Relaxed structures from a DFT study of RhCl(CO) adsorbed on Rh(111) precovered with 4.0 I per nm²

They can include metastable forms and reference structures, such as a clean host or a free molecule. Learned potentials proposed many of the starting structures, and made any amorphous part.

A slab (CClI4ORh65), relaxed in rev-vdW-DF2 with the first 32 atoms held:
72
Lattice="10.7803 0 0 -5.3901 9.336 0 0 0 22.5" pbc="T T F"
Rh 0 1.556 6
Rh 2.695 1.556 6
Rh 5.39 1.556 6
Rh 8.085 1.556 6
Rh -1.347 3.89 6
Rh 1.347 3.89 6
Rh 4.043 3.89 6
Rh 6.738 3.89 6
Rh -2.695 6.224 6
Rh 0 6.224 6
Rh 2.695 6.224 6
Rh 5.39 6.224 6
Rh -4.043 8.558 6
Rh -1.348 8.558 6
Rh 1.348 8.558 6
Rh 4.043 8.558 6
Rh 1.347 0.778 8.2
Rh 4.043 0.778 8.2
Rh 6.738 0.778 8.2
Rh 9.433 0.778 8.2
Rh 0 3.112 8.2
Rh 2.695 3.112 8.2
Rh 5.39 3.112 8.2
Rh 8.085 3.112 8.2
Rh -1.347 5.446 8.2
Rh 1.347 5.446 8.2
Rh 4.043 5.446 8.2
Rh 6.738 5.446 8.2
Rh -2.695 7.78 8.2
Rh 0 7.78 8.2
Rh 2.695 7.78 8.2
Rh 5.39 7.78 8.2
Rh -0.014 4.671 10.349
Rh 2.688 0.012 10.388
Rh 5.377 0.003 10.38
Rh 8.08 0.005 10.363
Rh 1.341 2.332 10.355
Rh 4.039 2.33 10.398
Rh 6.734 2.342 10.377
Rh 9.425 2.33 10.384
Rh -2.685 4.657 10.421
Rh 2.692 4.665 10.358
Rh 5.388 4.674 10.359
Rh -1.35 6.998 10.38
Rh 1.341 7.004 10.381
Rh 4.028 6.996 10.386
Rh 6.733 6.998 10.379
Rh 5.392 9.329 10.372
Rh 1.349 3.882 12.438
Rh 5.354 1.561 12.546
Rh 4.019 3.892 12.532
Rh -2.697 6.207 12.546
Rh 1.355 8.541 12.544
Rh 4.053 8.573 12.521
Rh -0.015 1.548 12.559
Rh 2.674 1.58 12.629
Rh 8.108 1.566 12.552
Rh 6.728 3.901 12.57
Rh -0.019 6.236 12.556
Rh 2.684 6.239 12.576
Rh 5.356 6.254 12.563
Rh -4.096 8.594 12.558
Rh -1.349 8.577 12.55
Rh -1.37 3.889 12.733
Rh 0.358 3.147 14.616
I 6.744 0.756 14.711
C -1.501 3.733 14.722
I 5.318 4.687 14.724
I -2.71 7.763 14.701
I 1.279 5.838 14.877
Cl 2.404 1.981 15.022
O 8.534 3.884 15.63

A slab (CClI4ORh65), relaxed in rev-vdW-DF2 with the first 32 atoms held:
72
Lattice="10.7803 0 0 -5.3901 9.336 0 0 0 22.5" pbc="T T F"
Rh 0 1.556 6
Rh 2.695 1.556 6
Rh 5.39 1.556 6
Rh 8.085 1.556 6
Rh -1.347 3.89 6
Rh 1.347 3.89 6
Rh 4.043 3.89 6
Rh 6.738 3.89 6
Rh -2.695 6.224 6
Rh 0 6.224 6
Rh 2.695 6.224 6
Rh 5.39 6.224 6
Rh -4.043 8.558 6
Rh -1.348 8.558 6
Rh 1.348 8.558 6
Rh 4.043 8.558 6
Rh 1.347 0.778 8.2
Rh 4.043 0.778 8.2
Rh 6.738 0.778 8.2
Rh 9.433 0.778 8.2
Rh 0 3.112 8.2
Rh 2.695 3.112 8.2
Rh 5.39 3.112 8.2
Rh 8.085 3.112 8.2
Rh -1.347 5.446 8.2
Rh 1.347 5.446 8.2
Rh 4.043 5.446 8.2
Rh 6.738 5.446 8.2
Rh -2.695 7.78 8.2
Rh 0 7.78 8.2
Rh 2.695 7.78 8.2
Rh 5.39 7.78 8.2
Rh -0.001 0.008 10.384
Rh 2.695 0.024 10.415
Rh 5.387 0.009 10.385
Rh 1.34 2.331 10.358
Rh 4.04 2.332 10.359
Rh 6.734 2.331 10.364
Rh 9.43 2.333 10.365
Rh 0 4.668 10.376
Rh 2.693 4.664 10.37
Rh 5.387 4.667 10.376
Rh 8.083 4.654 10.387
Rh -1.35 7.006 10.358
Rh 1.351 6.999 10.388
Rh 4.029 6.998 10.39
Rh 6.734 7.004 10.357
Rh 2.694 9.324 10.394
Rh 8.081 1.549 12.527
Rh 1.358 3.904 12.49
Rh 4.023 3.904 12.493
Rh -2.699 6.197 12.521
Rh -0.015 6.2 12.537
Rh 5.398 6.198 12.542
Rh -4.019 8.549 12.536
Rh -1.378 8.551 12.542
Rh -0.024 1.538 12.561
Rh 5.405 1.537 12.557
Rh -1.375 3.907 12.566
Rh 6.756 3.903 12.566
Rh 2.693 6.206 12.638
Rh 1.374 8.573 12.572
Rh 4.007 8.574 12.566
Rh 2.692 1.495 12.724
C 2.683 1.326 14.697
Rh 2.68 3.296 14.716
I -0.087 7.775 14.696
I 5.458 7.78 14.69
I -0.111 3.07 14.793
I 5.468 3.079 14.79
Cl 2.678 5.705 15.062
O 2.679 0.537 15.583

A slab (CClI4ORh65), relaxed in rev-vdW-DF2 with the first 32 atoms held:
72
Lattice="10.7803 0 0 -5.3901 9.336 0 0 0 22.5" pbc="T T F"
Rh 0 1.556 6
Rh 2.695 1.556 6
Rh 5.39 1.556 6
Rh 8.085 1.556 6
Rh -1.347 3.89 6
Rh 1.347 3.89 6
Rh 4.043 3.89 6
Rh 6.738 3.89 6
Rh -2.695 6.224 6
Rh 0 6.224 6
Rh 2.695 6.224 6
Rh 5.39 6.224 6
Rh -4.043 8.558 6
Rh -1.348 8.558 6
Rh 1.348 8.558 6
Rh 4.043 8.558 6
Rh 1.347 0.778 8.2
Rh 4.043 0.778 8.2
Rh 6.738 0.778 8.2
Rh 9.433 0.778 8.2
Rh 0 3.112 8.2
Rh 2.695 3.112 8.2
Rh 5.39 3.112 8.2
Rh 8.085 3.112 8.2
Rh -1.347 5.446 8.2
Rh 1.347 5.446 8.2
Rh 4.043 5.446 8.2
Rh 6.738 5.446 8.2
Rh -2.695 7.78 8.2
Rh 0 7.78 8.2
Rh 2.695 7.78 8.2
Rh 5.39 7.78 8.2
Rh 1.342 2.338 10.383
Rh 4.032 2.342 10.383
Rh 6.733 2.332 10.387
Rh 9.428 2.336 10.361
Rh -0.002 4.68 10.369
Rh 2.693 4.672 10.355
Rh 5.372 4.662 10.386
Rh 8.078 4.671 10.364
Rh -1.339 6.997 10.404
Rh 1.346 7.004 10.363
Rh 4.044 7.002 10.384
Rh 6.732 7.007 10.368
Rh -2.697 9.335 10.359
Rh -0.009 9.332 10.374
Rh 2.677 9.329 10.384
Rh 5.384 9.332 10.363
Rh -0.001 1.562 12.515
Rh 2.683 1.575 12.541
Rh 5.385 1.564 12.513
Rh -1.395 3.873 12.542
Rh -2.688 6.229 12.528
Rh 2.711 6.239 12.495
Rh 8.033 1.561 12.555
Rh 1.329 3.862 12.592
Rh 4.009 3.873 12.623
Rh 6.711 3.854 12.555
Rh 5.349 6.242 12.552
Rh 4.035 8.527 12.556
Rh -4.053 8.556 12.553
Rh -1.35 8.551 12.567
Rh 1.315 8.559 12.594
Rh -0.005 6.21 12.659
C 0.071 4.635 14.116
I 2.693 0.07 14.735
I 9.451 0.826 14.689
Rh 1.743 5.484 14.697
I 6.762 5.457 14.691
O -0.765 4.181 14.889
Cl 3.545 3.991 15.017
I 1.038 7.945 15.177

A slab (CClI4ORh65), relaxed in rev-vdW-DF2 with the first 32 atoms held:
72
Lattice="10.7803 0 0 -5.3901 9.336 0 0 0 22.5" pbc="T T F"
Rh 0 1.556 6
Rh 2.695 1.556 6
Rh 5.39 1.556 6
Rh 8.085 1.556 6
Rh -1.347 3.89 6
Rh 1.347 3.89 6
Rh 4.043 3.89 6
Rh 6.738 3.89 6
Rh -2.695 6.224 6
Rh 0 6.224 6
Rh 2.695 6.224 6
Rh 5.39 6.224 6
Rh -4.043 8.558 6
Rh -1.348 8.558 6
Rh 1.348 8.558 6
Rh 4.043 8.558 6
Rh 1.347 0.778 8.2
Rh 4.043 0.778 8.2
Rh 6.738 0.778 8.2
Rh 9.433 0.778 8.2
Rh 0 3.112 8.2
Rh 2.695 3.112 8.2
Rh 5.39 3.112 8.2
Rh 8.085 3.112 8.2
Rh -1.347 5.446 8.2
Rh 1.347 5.446 8.2
Rh 4.043 5.446 8.2
Rh 6.738 5.446 8.2
Rh -2.695 7.78 8.2
Rh 0 7.78 8.2
Rh 2.695 7.78 8.2
Rh 5.39 7.78 8.2
Rh 6.748 2.325 10.35
Rh 2.691 0.007 10.363
Rh 5.38 0.02 10.4
Rh 10.779 0 10.376
Rh -1.351 2.34 10.384
Rh 1.339 2.342 10.407
Rh 4.042 2.334 10.396
Rh -2.692 4.676 10.368
Rh -0.018 4.663 10.392
Rh 2.695 4.659 10.371
Rh 5.383 4.664 10.356
Rh -1.347 7.009 10.37
Rh 1.345 7.002 10.355
Rh 4.04 6.997 10.393
Rh 6.726 7.003 10.378
Rh 2.691 9.335 10.355
Rh 6.735 3.897 12.43
Rh 2.686 1.573 12.538
Rh -2.708 6.205 12.534
Rh -0.026 6.246 12.532
Rh 2.702 6.247 12.539
Rh 4.036 8.511 12.545
Rh -4.073 8.574 12.546
Rh -1.331 8.585 12.546
Rh 1.337 8.553 12.52
Rh 8.065 1.546 12.552
Rh 0.025 1.564 12.569
Rh -1.367 3.908 12.621
Rh 1.343 3.857 12.581
Rh 4.04 3.872 12.574
Rh 5.376 6.2 12.587
Rh 5.394 1.532 12.761
I 9.362 0.648 14.725
C 5.473 1.352 14.733
Rh 6.874 2.744 14.669
I 1.31 5.556 14.705
I -2.724 7.825 14.692
I 5.083 4.772 14.931
Cl -1.905 4.058 15.009
O 5.037 0.749 15.654

A slab (CClI4ORh65), relaxed in rev-vdW-DF2 with the first 32 atoms held:
72
Lattice="10.7803 0 0 -5.3901 9.336 0 0 0 22.5" pbc="T T F"
Rh 0 1.556 6
Rh 2.695 1.556 6
Rh 5.39 1.556 6
Rh 8.085 1.556 6
Rh -1.347 3.89 6
Rh 1.347 3.89 6
Rh 4.043 3.89 6
Rh 6.738 3.89 6
Rh -2.695 6.224 6
Rh 0 6.224 6
Rh 2.695 6.224 6
Rh 5.39 6.224 6
Rh -4.043 8.558 6
Rh -1.348 8.558 6
Rh 1.348 8.558 6
Rh 4.043 8.558 6
Rh 1.347 0.778 8.2
Rh 4.043 0.778 8.2
Rh 6.738 0.778 8.2
Rh 9.433 0.778 8.2
Rh 0 3.112 8.2
Rh 2.695 3.112 8.2
Rh 5.39 3.112 8.2
Rh 8.085 3.112 8.2
Rh -1.347 5.446 8.2
Rh 1.347 5.446 8.2
Rh 4.043 5.446 8.2
Rh 6.738 5.446 8.2
Rh -2.695 7.78 8.2
Rh 0 7.78 8.2
Rh 2.695 7.78 8.2
Rh 5.39 7.78 8.2
Rh 2.688 0.01 10.39
Rh 8.083 0.003 10.363
Rh 1.335 2.33 10.352
Rh 4.034 2.331 10.38
Rh 6.74 2.34 10.372
Rh 9.425 2.334 10.373
Rh -2.684 4.659 10.421
Rh -0.015 4.673 10.35
Rh 2.69 4.671 10.356
Rh 5.388 4.674 10.359
Rh -1.35 6.996 10.38
Rh 1.339 7.007 10.379
Rh 4.03 7.001 10.4
Rh 6.73 6.999 10.379
Rh -0.01 9.333 10.383
Rh 5.388 9.326 10.382
Rh 1.351 3.88 12.438
Rh 0.008 1.563 12.541
Rh 5.37 1.554 12.503
Rh 8.067 1.581 12.548
Rh 4.02 3.885 12.526
Rh -2.698 6.208 12.546
Rh 2.689 1.577 12.627
Rh 6.729 3.882 12.572
Rh -0.02 6.242 12.559
Rh 2.681 6.221 12.566
Rh 5.366 6.241 12.571
Rh -4.085 8.588 12.555
Rh -1.331 8.589 12.562
Rh 1.329 8.579 12.57
Rh 4.054 8.566 12.572
Rh -1.376 3.889 12.735
Rh 0.345 3.133 14.623
I 8.113 0.072 14.736
C -1.518 3.72 14.72
I 5.328 4.616 14.719
I -2.7 7.761 14.703
I 1.262 5.763 14.871
Cl 2.393 1.964 15.02
O 8.517 3.863 15.629

A slab (I4Rh64), relaxed in rev-vdW-DF2 with the first 32 atoms held:
68
Lattice="10.7803 0 0 -5.3901 9.336 0 0 0 22.5" pbc="T T F"
Rh 0 1.556 6
Rh 2.695 1.556 6
Rh 5.39 1.556 6
Rh 8.085 1.556 6
Rh -1.347 3.89 6
Rh 1.347 3.89 6
Rh 4.043 3.89 6
Rh 6.738 3.89 6
Rh -2.695 6.224 6
Rh 0 6.224 6
Rh 2.695 6.224 6
Rh 5.39 6.224 6
Rh -4.043 8.558 6
Rh -1.348 8.558 6
Rh 1.348 8.558 6
Rh 4.043 8.558 6
Rh 1.347 0.778 8.2
Rh 4.043 0.778 8.2
Rh 6.738 0.778 8.2
Rh 9.433 0.778 8.2
Rh 0 3.112 8.2
Rh 2.695 3.112 8.2
Rh 5.39 3.112 8.2
Rh 8.085 3.112 8.2
Rh -1.347 5.446 8.2
Rh 1.347 5.446 8.2
Rh 4.043 5.446 8.2
Rh 6.738 5.446 8.2
Rh -2.695 7.78 8.2
Rh 0 7.78 8.2
Rh 2.695 7.78 8.2
Rh 5.39 7.78 8.2
Rh 2.69 0 10.36
Rh 5.384 0.003 10.377
Rh 8.081 0.002 10.361
Rh 1.35 2.345 10.371
Rh 4.05 2.336 10.386
Rh 6.737 2.34 10.376
Rh 9.422 2.332 10.371
Rh -0.004 4.671 10.361
Rh 2.697 4.664 10.374
Rh 5.386 4.671 10.366
Rh 8.076 4.675 10.386
Rh -1.348 7 10.374
Rh 1.347 7.005 10.377
Rh 4.035 6.994 10.385
Rh 6.729 7.003 10.377
Rh -5.386 9.329 10.369
Rh -0.004 1.56 12.517
Rh 2.673 1.573 12.523
Rh -1.357 3.87 12.523
Rh -2.683 6.197 12.549
Rh -0.029 6.229 12.543
Rh 1.355 8.54 12.537
Rh -1.344 8.581 12.539
Rh 4.056 8.564 12.524
Rh 5.352 1.557 12.551
Rh 8.134 1.571 12.561
Rh 1.333 3.839 12.561
Rh 4.032 3.869 12.568
Rh 6.76 3.896 12.57
Rh 5.366 6.245 12.565
Rh 2.705 6.252 12.552
Rh -4.093 8.598 12.563
I 6.778 0.738 14.709
I 5.392 4.669 14.743
I 1.276 5.425 14.711
I -2.696 7.848 14.707
